Relaxed structures from a DFT study of interstitial H in amorphous In-Ga-Zn oxide (In:Ga:Zn = 1:3:2)

They can include metastable forms and reference structures, such as a clean host or a free molecule. Learned potentials proposed many of the starting structures, and made any amorphous part.

A periodic cell (Ga36HIn12O96Zn24, charge +1), relaxed in r2SCAN:
169
Lattice="12.9185 0 0 0 12.9185 0 0 0 12.9185" pbc="T T T"
O 2.442 2.277 0.045
O 10.724 11.79 0.242
Ga 10.396 4.804 0.253
O 2.124 5.194 0.365
Zn 4.779 8.86 0.496
O 6.683 3.157 0.62
O 4.726 10.915 0.649
Zn 6.52 1.312 0.666
Zn 7.663 6.464 0.662
O 7.141 12.352 0.65
Ga 11.073 1.739 0.895
O 1.311 7.916 0.902
O 11.434 3.551 1.154
O 0.593 10.799 1.18
In 2.663 11.325 1.163
O 5.388 5.548 1.335
O 11.477 8.131 1.261
O 9.27 5.613 1.405
O 8.564 9.826 1.419
In 9.018 12.07 1.414
O 12.556 0.764 1.464
Ga 12.099 11.907 1.462
Zn 1.443 1.587 1.657
O 9.693 1.157 1.945
Ga 5.749 12.006 1.895
Ga 5.617 3.868 1.989
Ga 0.014 7.365 2.094
O 2.564 0.14 2.307
O 7.29 7.286 2.341
Zn 10.268 9.226 2.303
In 2.264 4.767 2.407
O 4.772 8.392 2.356
O 5.963 0.848 2.567
O 0.995 3.158 2.696
O 3.956 3.357 2.701
O 0.114 5.667 2.737
Ga 12.267 3.972 2.791
Ga 5.375 6.727 2.776
Zn 7.019 9.136 2.759
O 2.61 10.195 2.932
O 11.402 10.828 2.898
Zn 8.981 6.462 3.149
Zn 2.863 8.22 3.217
O 5.969 10.765 3.2
O 3.274 6.271 3.388
Zn 0.627 10.281 3.419
O 8.696 11.745 3.444
O 6.693 3.661 3.484
O 0.61 8.339 3.548
Zn 9.988 1.777 3.832
O 9.918 8.066 3.794
Ga 6.706 1.829 3.955
O 11.024 3.527 4.072
Zn 4.215 10.335 4.146
Ga 2.4 12.717 4.115
Ga 10.317 11.594 4.237
Ga 3.729 2.63 4.4
O 5.917 6.317 4.489
O 11.092 0.261 4.606
Zn 7.264 11.207 4.611
O 0.792 11.888 4.589
O 2.327 1.49 4.829
O 8.295 1.651 4.781
O 8.802 5.345 4.762
Ga 7.013 4.881 4.938
O 7.37 9.165 4.869
O 3.902 12.047 4.861
O 3.888 8.661 5.02
Zn 12.9 7.355 5.054
O 5.3 1.897 5.202
Zn 3.244 5.722 5.327
Ga 9.158 8.8 5.271
Ga 10.451 4.735 5.415
O 3.108 3.854 5.618
O 9.932 10.481 5.649
Ga 12.583 12.901 5.642
O 11.68 6.069 5.877
In 5.757 8.055 5.869
O 1.536 6.599 6.078
O 6.731 12.233 6.097
Zn 4.766 0.093 6.214
O 12.633 8.876 6.354
Zn 8.023 0.805 6.499
O 12.751 1.528 6.54
O 6.275 4.258 6.481
In 1.837 2.421 6.713
O 4.205 6.675 6.775
In 2.716 8.16 6.788
O 9.439 7.957 6.856
O 10.352 3.859 7.037
O 2.313 10.197 7.032
Ga 5.443 2.722 7.107
O 9.74 0.292 7.19
Zn 0.316 5.508 7.173
O 6.921 6.907 7.194
O 3.869 1.597 7.328
Ga 0.527 10.18 7.347
O 12.435 11.766 7.301
O 5.495 9.627 7.383
In 10.85 1.958 7.637
In 11.377 7.847 7.649
Ga 6.416 11.206 7.622
In 10.122 11.236 7.624
O 6.835 1.678 7.825
O 0.804 3.829 7.832
In 5.498 5.675 8.005
Ga 8.28 7.506 8.204
O 4.874 12.205 8.152
O 8.074 11.011 8.368
O 4.87 3.825 8.625
Zn 10.593 5.008 8.604
In 3.845 10.36 8.621
O 1.627 1.399 8.747
O 12.219 6.311 8.705
O 10.67 9.521 8.685
Zn 0.176 0.07 8.788
Ga 3.389 0.613 8.86
O 3.04 8.372 8.975
O 9.199 6.185 9.136
O 0.339 9.454 9.105
O 11.984 1.58 9.384
O 9.306 2.214 9.383
Ga 0.413 2.932 9.408
O 2.594 11.894 9.433
Ga 7.576 1.654 9.505
H 4.241 7.338 9.62
O 5.151 6.994 9.842
O 7.678 8.262 9.781
O 11.565 4.014 9.98
O 10.291 11.668 10.028
Ga 1.592 8.489 10.089
Ga 11.707 10.173 10.07
Ga 8.472 11.529 10.092
Ga 4.892 3.163 10.308
O 7.332 0.046 10.402
O 3.928 1.573 10.376
O 5.187 10.222 10.383
Ga 6.028 8.579 10.498
O 12.787 11.786 10.503
Zn 12.738 5.569 10.611
Ga 10.461 2.733 10.703
O 6.712 2.884 10.658
O 1.147 3.945 10.758
Zn 8.401 6.665 10.788
Ga 1.646 11.459 10.931
O 1.208 6.955 11.008
Zn 11.216 12.672 11.416
O 1.85 9.728 11.49
O 4.175 4.266 11.561
O 11.789 9.11 11.588
O 7.846 10.652 11.552
In 5.956 11.731 11.712
O 9.354 3.803 11.946
O 7.071 5.636 11.888
O 10.934 1.529 12
Ga 7.512 3.84 12.031
Ga 2.402 3.864 12.046
Ga 3.408 1.007 12.101
Zn 5.051 5.931 12.199
O 11.452 5.968 12.17
O 9.135 7.75 12.284
O 2.335 12.445 12.294
O 3.897 7.463 12.376
Ga 10.968 7.706 12.447
O 6.434 8.442 12.375
O 5.062 0.501 12.593
Ga 2.189 6.907 12.581
Ga 8.101 9.239 12.647
Zn 0.386 9.363 12.821

A periodic cell (Ga36HIn12O96Zn24, charge +1), relaxed in HSE06:
169
Lattice="12.9185 0 0 0 12.9185 0 0 0 12.9185" pbc="T T T"
O 2.449 2.265 0.028
Ga 10.405 4.799 0.259
O 10.723 11.806 0.257
O 2.135 5.186 0.361
Zn 4.778 8.856 0.495
O 6.664 3.15 0.632
Zn 6.482 1.301 0.674
Zn 7.726 6.488 0.651
O 4.715 10.926 0.665
O 7.145 12.342 0.654
Ga 11.077 1.732 0.888
O 1.291 7.898 0.877
O 11.43 3.542 1.158
O 0.6 10.806 1.165
In 2.661 11.34 1.175
O 11.475 8.121 1.259
O 5.369 5.538 1.365
O 9.301 5.624 1.416
O 8.582 9.826 1.4
In 9.019 12.078 1.414
O 12.557 0.762 1.455
Ga 12.107 11.907 1.462
Zn 1.444 1.591 1.648
O 9.704 1.147 1.941
Ga 5.766 11.977 1.897
Ga 5.607 3.863 2.007
Ga 0.015 7.358 2.087
O 2.55 0.14 2.318
O 7.294 7.296 2.323
O 4.738 8.368 2.345
Zn 10.288 9.231 2.304
In 2.262 4.767 2.399
O 5.965 0.819 2.572
O 1 3.166 2.688
O 3.951 3.352 2.717
O 0.102 5.659 2.711
Ga 12.27 3.967 2.787
Ga 5.418 6.746 2.767
Zn 7.109 9.15 2.777
O 2.607 10.188 2.923
O 11.418 10.831 2.899
Zn 8.985 6.459 3.162
Zn 2.873 8.204 3.227
O 5.987 10.742 3.199
O 3.225 6.25 3.417
Zn 0.639 10.275 3.421
O 8.713 11.707 3.431
O 6.687 3.654 3.492
O 0.599 8.33 3.542
Zn 9.986 1.767 3.831
O 9.883 8.088 3.795
Ga 6.693 1.822 3.954
O 11.029 3.519 4.066
Zn 4.212 10.333 4.13
Ga 2.398 12.721 4.123
Ga 10.328 11.582 4.236
Ga 3.719 2.637 4.418
O 5.945 6.333 4.477
O 11.089 0.246 4.618
Zn 7.271 11.212 4.614
O 0.793 11.893 4.593
O 2.331 1.486 4.848
O 8.283 1.625 4.765
O 8.805 5.324 4.761
Ga 7.011 4.881 4.938
O 7.378 9.168 4.888
O 3.898 12.043 4.857
O 3.899 8.666 5.031
Zn 12.907 7.364 5.071
O 5.295 1.903 5.2
Zn 3.197 5.719 5.345
Ga 9.162 8.805 5.293
Ga 10.458 4.718 5.413
O 3.081 3.849 5.63
Ga 12.585 12.9 5.646
O 9.931 10.487 5.658
O 11.685 6.05 5.86
In 5.757 8.059 5.866
O 1.526 6.63 6.125
O 6.736 12.234 6.099
Zn 4.766 0.097 6.205
O 12.602 8.887 6.354
Zn 8.028 0.811 6.502
O 12.751 1.525 6.542
O 6.261 4.264 6.472
In 1.832 2.42 6.72
O 4.205 6.675 6.766
In 2.74 8.167 6.797
O 9.442 7.952 6.873
O 10.359 3.844 7.033
O 2.302 10.183 7.045
Ga 5.452 2.727 7.117
O 9.748 0.303 7.204
Zn 0.291 5.506 7.179
O 6.906 6.914 7.189
O 3.882 1.609 7.331
Ga 0.517 10.173 7.348
O 12.445 11.767 7.298
O 5.491 9.638 7.379
In 10.862 1.958 7.644
Ga 6.415 11.21 7.62
In 10.119 11.25 7.622
In 11.375 7.867 7.66
O 6.848 1.696 7.831
O 0.805 3.829 7.834
In 5.489 5.684 7.993
O 4.87 12.207 8.14
Ga 8.269 7.484 8.202
O 8.076 11.031 8.364
O 4.899 3.84 8.632
Zn 10.565 5 8.608
In 3.848 10.372 8.617
O 1.636 1.399 8.731
O 12.173 6.314 8.697
O 10.683 9.548 8.673
Zn 0.184 0.073 8.784
Ga 3.395 0.619 8.853
O 3.046 8.392 8.972
O 9.141 6.143 9.134
O 0.332 9.439 9.1
O 11.996 1.585 9.374
O 9.309 2.219 9.397
Ga 0.413 2.934 9.403
O 2.607 11.901 9.439
Ga 7.58 1.666 9.513
H 4.25 7.367 9.592
O 5.155 7.023 9.806
O 7.678 8.262 9.772
O 11.555 4.011 9.981
O 10.294 11.666 10.038
Ga 1.595 8.487 10.08
Ga 11.711 10.175 10.072
Ga 8.477 11.542 10.086
Ga 4.896 3.169 10.308
O 7.34 0.054 10.397
O 3.922 1.586 10.367
O 5.201 10.239 10.374
Ga 6.029 8.59 10.485
O 12.795 11.783 10.498
Zn 12.729 5.568 10.611
Ga 10.452 2.744 10.716
O 6.711 2.887 10.672
O 1.138 3.935 10.762
Zn 8.373 6.664 10.786
Ga 1.653 11.458 10.928
O 1.218 6.951 10.991
Zn 11.218 12.671 11.419
O 1.842 9.726 11.473
O 7.85 10.664 11.542
O 4.166 4.263 11.555
O 11.778 9.11 11.587
In 5.969 11.731 11.703
O 7.069 5.631 11.916
O 10.938 1.533 11.996
O 9.346 3.798 11.97
Ga 2.399 3.855 12.041
Ga 3.411 0.996 12.083
Ga 7.504 3.835 12.053
O 11.435 5.971 12.165
Zn 5.042 5.907 12.253
O 9.127 7.755 12.281
O 2.347 12.434 12.292
O 3.896 7.449 12.375
Ga 10.961 7.707 12.45
O 6.432 8.469 12.36
O 5.071 0.492 12.55
Ga 2.189 6.897 12.569
Ga 8.1 9.253 12.633
Zn 0.391 9.362 12.812

A periodic cell (Ga36In12O96Zn24), relaxed in r2SCAN:
168
Lattice="12.9185 0 0 0 12.9185 0 0 0 12.9185" pbc="T T T"
O 2.442 2.264 0.038
O 10.731 11.789 0.237
Ga 10.345 4.818 0.267
O 2.096 5.176 0.372
Zn 4.8 8.808 0.485
O 6.682 3.144 0.642
Zn 6.486 1.306 0.68
O 4.727 10.905 0.664
O 7.127 12.357 0.676
Zn 7.445 6.332 0.759
Ga 11.069 1.743 0.893
O 1.318 7.904 0.904
O 11.399 3.56 1.167
O 0.597 10.793 1.166
In 2.668 11.312 1.163
O 11.477 8.12 1.252
O 5.495 5.579 1.392
O 9.189 5.605 1.405
O 8.576 9.822 1.407
In 9.014 12.051 1.394
O 12.554 0.766 1.464
Ga 12.107 11.906 1.453
Zn 1.443 1.585 1.653
O 9.694 1.141 1.94
Ga 5.739 11.997 1.915
Ga 5.63 3.889 2.008
Ga 0.012 7.36 2.089
O 2.563 0.138 2.299
O 4.712 8.393 2.348
Zn 10.27 9.218 2.291
In 2.26 4.766 2.417
O 7.282 7.337 2.382
O 5.939 0.843 2.588
O 0.984 3.157 2.688
O 3.96 3.364 2.697
O 0.107 5.666 2.745
Ga 12.256 3.973 2.79
Ga 5.346 6.753 2.816
Zn 7.069 9.176 2.769
O 11.415 10.823 2.893
O 2.595 10.219 2.956
Zn 8.964 6.484 3.141
Zn 2.842 8.227 3.22
O 5.974 10.757 3.216
O 3.268 6.267 3.401
Zn 0.614 10.285 3.425
O 8.701 11.726 3.433
O 6.694 3.666 3.514
O 0.614 8.338 3.542
Zn 9.984 1.774 3.825
O 9.93 8.074 3.797
Ga 6.7 1.834 3.963
O 11.017 3.528 4.078
Ga 2.405 12.708 4.107
Zn 4.214 10.328 4.163
Ga 10.323 11.591 4.227
Ga 3.728 2.634 4.396
O 5.91 6.329 4.514
O 11.094 0.26 4.593
Zn 7.274 11.217 4.625
O 0.788 11.9 4.586
O 2.333 1.482 4.824
O 8.294 1.636 4.775
O 8.799 5.36 4.762
O 3.921 12.06 4.845
O 7.388 9.185 4.889
Ga 7.008 4.899 4.971
O 3.895 8.653 5.022
Zn 12.912 7.36 5.06
O 5.298 1.919 5.211
Ga 9.174 8.805 5.279
Ga 10.444 4.747 5.417
Zn 3.266 5.732 5.351
O 3.069 3.862 5.589
Ga 12.581 12.912 5.64
O 9.947 10.491 5.651
O 11.689 6.067 5.871
In 5.768 8.058 5.884
O 1.538 6.609 6.091
O 6.729 12.253 6.098
Zn 4.765 0.118 6.207
O 12.625 8.888 6.348
Zn 8.023 0.82 6.508
O 12.744 1.548 6.523
O 6.274 4.296 6.517
In 1.834 2.428 6.706
O 4.215 6.68 6.789
In 2.73 8.169 6.804
O 9.454 7.953 6.857
O 10.341 3.876 7.044
O 2.31 10.227 6.986
Ga 5.446 2.762 7.126
O 9.752 0.311 7.175
Zn 0.314 5.515 7.178
O 6.93 6.931 7.203
O 3.868 1.617 7.324
Ga 0.536 10.183 7.343
O 12.439 11.776 7.298
O 5.494 9.652 7.368
In 10.851 1.977 7.64
Ga 6.413 11.224 7.624
In 10.133 11.257 7.626
In 11.385 7.855 7.655
O 6.833 1.689 7.831
O 0.803 3.834 7.834
In 5.482 5.756 8.12
O 4.862 12.221 8.142
Ga 8.279 7.545 8.218
O 8.081 11.04 8.351
O 4.858 3.837 8.631
Zn 10.559 5.03 8.623
In 3.841 10.368 8.615
O 1.624 1.402 8.733
O 12.208 6.309 8.709
O 10.68 9.534 8.676
Zn 0.182 0.066 8.792
Ga 3.387 0.612 8.845
O 3.033 8.426 8.935
O 0.348 9.451 9.101
O 9.177 6.212 9.157
O 11.987 1.579 9.377
O 9.303 2.202 9.394
Ga 0.409 2.934 9.406
O 2.579 11.9 9.423
Ga 7.572 1.634 9.514
O 7.732 8.395 9.763
O 5.434 6.817 9.95
O 11.549 4.014 9.975
O 10.289 11.668 10.02
Ga 1.627 8.475 10.079
Ga 11.719 10.166 10.066
Ga 8.466 11.494 10.096
Ga 4.884 3.141 10.295
O 7.325 0.021 10.391
O 3.916 1.557 10.37
Ga 6.003 8.524 10.419
O 5.214 10.215 10.356
O 12.788 11.785 10.501
Zn 12.727 5.566 10.624
Ga 10.453 2.735 10.714
O 6.699 2.852 10.672
O 1.13 3.935 10.77
Zn 8.315 6.703 10.79
Ga 1.647 11.447 10.925
O 1.2 6.955 11.012
Zn 11.208 12.667 11.408
O 4.163 4.248 11.542
O 1.862 9.721 11.485
O 11.808 9.107 11.582
O 7.896 10.696 11.618
Zn 5.045 6.024 11.72
In 5.963 11.694 11.727
O 7.092 5.604 11.902
O 10.962 1.528 11.996
Ga 7.5 3.818 12.039
O 9.346 3.763 11.969
Ga 2.402 3.858 12.048
Ga 3.406 0.991 12.094
O 11.444 5.954 12.192
O 9.159 7.77 12.232
O 6.427 8.456 12.337
O 2.331 12.432 12.293
O 3.891 7.442 12.364
Ga 10.966 7.703 12.428
O 5.06 0.484 12.577
Ga 2.197 6.887 12.583
Ga 8.098 9.206 12.634
Zn 0.403 9.348 12.81

A periodic cell (Ga36In12O96Zn24), relaxed in HSE06:
168
Lattice="12.9185 0 0 0 12.9185 0 0 0 12.9185" pbc="T T T"
O 2.458 2.256 0.021
Ga 10.334 4.819 0.273
O 10.732 11.809 0.251
O 2.11 5.168 0.37
Zn 4.796 8.795 0.481
O 6.659 3.138 0.647
Zn 6.452 1.297 0.686
O 4.719 10.918 0.68
O 7.134 12.348 0.679
Zn 7.434 6.315 0.769
Ga 11.069 1.741 0.886
O 1.299 7.887 0.883
O 0.604 10.806 1.149
O 11.382 3.559 1.171
In 2.668 11.329 1.177
O 11.473 8.108 1.253
O 5.515 5.579 1.428
O 9.184 5.614 1.406
O 8.601 9.828 1.388
In 9.018 12.06 1.395
O 12.554 0.771 1.451
Ga 12.116 11.912 1.452
Zn 1.445 1.591 1.64
O 9.705 1.132 1.938
Ga 5.759 11.971 1.915
Ga 5.626 3.89 2.025
Ga 0.013 7.354 2.084
O 2.548 0.14 2.309
O 4.66 8.367 2.334
Zn 10.293 9.227 2.291
In 2.259 4.768 2.411
O 7.276 7.364 2.375
O 5.945 0.817 2.591
O 0.987 3.167 2.674
O 3.959 3.367 2.712
O 0.097 5.66 2.723
Ga 12.258 3.97 2.783
Ga 5.38 6.78 2.821
Zn 7.173 9.202 2.794
O 2.589 10.218 2.95
O 11.434 10.83 2.894
Zn 8.957 6.49 3.146
Zn 2.839 8.211 3.233
O 5.993 10.737 3.216
O 3.23 6.245 3.43
Zn 0.625 10.282 3.432
O 8.719 11.684 3.423
O 6.693 3.658 3.522
O 0.608 8.329 3.539
Zn 9.985 1.765 3.827
O 9.893 8.101 3.797
Ga 6.69 1.828 3.961
O 11.024 3.519 4.071
Zn 4.211 10.324 4.144
Ga 2.404 12.714 4.115
Ga 10.334 11.58 4.229
Ga 3.722 2.642 4.411
O 5.936 6.346 4.512
O 11.093 0.246 4.606
Zn 7.278 11.224 4.631
O 0.791 11.907 4.593
O 2.34 1.482 4.839
O 8.284 1.606 4.76
O 8.805 5.344 4.756
O 3.915 12.053 4.843
O 7.399 9.193 4.916
Ga 7.011 4.9 4.97
O 3.907 8.657 5.034
Zn 0.003 7.366 5.078
O 5.295 1.922 5.207
Ga 9.181 8.812 5.305
Ga 10.452 4.731 5.411
Zn 3.229 5.729 5.371
O 3.053 3.855 5.604
Ga 12.583 12.91 5.647
O 9.952 10.498 5.663
O 11.699 6.043 5.85
In 5.77 8.063 5.887
O 1.533 6.636 6.135
O 6.733 12.252 6.105
Zn 4.766 0.119 6.198
O 12.601 8.894 6.351
Zn 8.028 0.825 6.512
O 12.747 1.545 6.526
O 6.272 4.296 6.508
In 1.833 2.426 6.712
O 4.218 6.679 6.786
In 2.754 8.172 6.817
O 9.464 7.948 6.875
O 10.347 3.86 7.037
O 2.301 10.21 7
Ga 5.456 2.765 7.131
O 9.76 0.322 7.191
Zn 0.292 5.511 7.183
O 6.922 6.937 7.197
O 3.882 1.625 7.326
Ga 0.529 10.175 7.346
O 12.45 11.775 7.297
O 5.493 9.657 7.373
In 10.864 1.978 7.648
Ga 6.412 11.225 7.627
In 10.128 11.271 7.629
In 11.387 7.879 7.673
O 6.844 1.701 7.836
O 0.807 3.833 7.837
In 5.482 5.761 8.108
O 4.857 12.218 8.134
Ga 8.274 7.522 8.217
O 8.082 11.061 8.352
O 4.883 3.849 8.63
Zn 10.532 5.022 8.621
In 3.843 10.374 8.615
O 1.636 1.401 8.717
O 12.166 6.312 8.701
O 10.693 9.563 8.668
Zn 0.192 0.069 8.787
Ga 3.395 0.613 8.836
O 3.037 8.442 8.938
O 0.34 9.434 9.098
O 9.125 6.17 9.156
O 12.002 1.583 9.366
O 9.304 2.207 9.406
Ga 0.412 2.934 9.402
O 2.591 11.903 9.428
Ga 7.576 1.641 9.52
O 7.737 8.393 9.75
O 5.448 6.834 9.925
O 11.536 4.011 9.973
O 10.29 11.665 10.033
Ga 1.628 8.472 10.074
Ga 11.724 10.171 10.071
Ga 8.471 11.505 10.096
Ga 4.883 3.141 10.284
O 5.225 10.227 10.348
O 7.334 0.028 10.391
O 3.912 1.563 10.359
Ga 6.015 8.54 10.407
O 12.797 11.784 10.498
Zn 12.713 5.561 10.627
Ga 10.436 2.753 10.727
O 6.692 2.851 10.678
O 1.117 3.921 10.778
Zn 8.3 6.705 10.794
Ga 1.654 11.447 10.924
O 1.205 6.948 10.998
Zn 11.211 12.672 11.411
O 4.147 4.254 11.512
O 1.853 9.72 11.468
O 11.803 9.107 11.583
O 7.888 10.696 11.605
Zn 5.03 6.031 11.673
In 5.974 11.691 11.72
O 7.077 5.598 11.906
O 10.959 1.537 11.992
Ga 7.481 3.816 12.049
O 9.328 3.762 11.986
Ga 2.401 3.851 12.042
Ga 3.412 0.98 12.076
O 11.422 5.956 12.192
O 9.158 7.782 12.219
O 6.424 8.475 12.326
O 2.345 12.423 12.29
O 3.882 7.433 12.351
Ga 10.959 7.707 12.431
O 5.071 0.473 12.537
Ga 2.193 6.877 12.573
Ga 8.098 9.211 12.624
Zn 0.41 9.35 12.805

A periodic cell (Ga36HIn12O96Zn24, charge +1), relaxed in r2SCAN:
169
Lattice="12.9185 0 0 0 12.9185 0 0 0 12.9185" pbc="T T T"
O 2.458 2.279 0.053
O 10.732 11.796 0.228
Ga 10.312 4.833 0.265
O 2.099 5.169 0.396
Zn 4.795 8.827 0.474
O 6.668 3.169 0.621
O 4.736 10.91 0.641
O 7.151 12.37 0.646
Zn 6.52 1.326 0.667
Zn 7.369 6.353 0.724
Ga 11.06 1.762 0.895
O 1.339 7.912 0.952
O 11.367 3.583 1.173
O 11.497 8.147 1.243
O 0.598 10.822 1.182
In 2.675 11.33 1.155
O 5.482 5.587 1.389
O 9.125 5.634 1.361
O 8.582 9.831 1.397
Ga 12.101 11.93 1.449
In 9.025 12.066 1.401
O 12.551 0.789 1.454
Zn 1.446 1.591 1.66
Ga 5.753 12.017 1.877
O 9.697 1.148 1.952
Ga 5.624 3.895 2.004
Ga 0.003 7.362 2.105
O 2.571 0.146 2.307
O 4.684 8.4 2.331
Zn 10.276 9.231 2.288
In 2.258 4.753 2.438
O 7.249 7.351 2.375
O 5.966 0.851 2.571
O 0.967 3.162 2.691
O 3.96 3.364 2.706
Ga 12.242 3.982 2.792
O 0.087 5.679 2.784
Ga 5.33 6.767 2.814
Zn 7.084 9.191 2.76
O 2.589 10.222 2.934
O 11.416 10.836 2.886
Zn 8.931 6.487 3.114
Zn 2.816 8.227 3.16
O 5.982 10.773 3.184
O 3.263 6.27 3.398
Zn 0.608 10.297 3.41
O 8.71 11.717 3.436
O 6.691 3.668 3.507
O 0.598 8.348 3.557
Zn 9.994 1.776 3.836
O 9.906 8.073 3.778
Ga 6.713 1.836 3.956
O 11.009 3.536 4.084
Zn 4.225 10.328 4.095
Ga 2.413 12.704 4.113
Ga 10.332 11.593 4.231
Ga 3.742 2.619 4.399
O 5.876 6.33 4.521
O 11.104 0.26 4.603
Zn 7.263 11.234 4.606
O 0.803 11.885 4.604
O 2.337 1.481 4.827
O 8.302 1.638 4.778
O 8.785 5.374 4.752
O 7.374 9.197 4.891
O 3.905 12.023 4.876
Ga 6.997 4.905 4.956
Zn 12.904 7.297 5.026
O 3.89 8.665 4.99
O 5.31 1.896 5.207
Zn 3.313 5.703 5.337
Ga 9.161 8.809 5.264
Ga 10.423 4.747 5.417
O 3.125 3.842 5.621
O 9.989 10.468 5.645
Ga 12.594 12.905 5.642
O 11.658 6.081 5.898
In 5.754 8.074 5.881
O 1.54 6.529 6.038
O 6.742 12.244 6.1
Zn 4.775 0.103 6.206
O 12.763 8.807 6.401
Zn 8.029 0.822 6.508
O 12.757 1.527 6.546
O 6.253 4.294 6.498
In 1.846 2.417 6.716
In 2.656 8.155 6.666
O 4.178 6.72 6.809
O 9.445 7.973 6.854
O 10.341 3.864 7.037
Ga 5.438 2.751 7.11
O 2.344 10.142 7.112
O 9.752 0.295 7.185
Zn 0.326 5.499 7.192
O 6.917 6.915 7.186
O 3.872 1.6 7.329
O 12.464 11.757 7.304
O 5.504 9.636 7.399
Ga 0.54 10.174 7.392
In 10.851 1.966 7.645
In 11.384 7.818 7.617
Ga 6.436 11.216 7.621
In 10.134 11.241 7.62
O 6.833 1.695 7.82
O 0.809 3.818 7.845
In 5.476 5.732 8.07
Ga 8.279 7.505 8.195
O 4.893 12.22 8.151
O 8.095 11.006 8.361
O 4.85 3.841 8.619
Zn 10.587 5.014 8.607
O 10.763 9.536 8.643
In 3.88 10.38 8.622
O 12.232 6.309 8.717
Zn 0.182 0.071 8.785
O 1.634 1.39 8.752
Ga 3.394 0.607 8.856
O 3.039 8.315 9.046
O 9.198 6.192 9.132
O 0.411 9.477 9.155
O 11.985 1.568 9.384
O 9.298 2.202 9.388
Ga 0.409 2.92 9.418
H 3.777 7.7 9.394
O 2.606 11.881 9.435
Ga 7.565 1.642 9.504
O 5.149 6.98 9.847
O 7.707 8.307 9.756
O 11.547 4.006 9.977
O 10.294 11.643 10.039
Ga 11.726 10.18 10.08
Ga 8.471 11.505 10.098
Ga 1.552 8.475 10.192
Ga 4.872 3.146 10.285
O 7.326 0.026 10.384
O 3.928 1.553 10.379
Ga 6.031 8.548 10.445
O 5.184 10.203 10.373
O 12.793 11.796 10.507
Zn 12.716 5.543 10.641
Ga 10.425 2.753 10.717
O 6.685 2.859 10.656
O 1.121 3.927 10.782
Zn 8.398 6.683 10.793
Ga 1.649 11.457 10.934
O 1.198 6.925 11.063
Zn 11.213 12.693 11.402
O 4.145 4.279 11.506
O 1.874 9.738 11.538
O 11.859 9.089 11.571
O 7.839 10.652 11.567
Zn 5.008 6.055 11.666
In 5.956 11.719 11.713
O 7.033 5.637 11.819
O 9.314 3.808 11.941
O 10.921 1.544 12.001
Ga 7.467 3.85 12.014
Ga 3.414 1.005 12.108
Ga 2.398 3.864 12.054
O 11.435 5.954 12.198
O 9.186 7.799 12.203
O 6.437 8.419 12.348
O 2.333 12.45 12.293
O 3.875 7.464 12.351
Ga 10.986 7.71 12.424
O 5.064 0.492 12.603
Ga 2.201 6.879 12.636
Ga 8.103 9.208 12.635
Zn 0.396 9.362 12.868
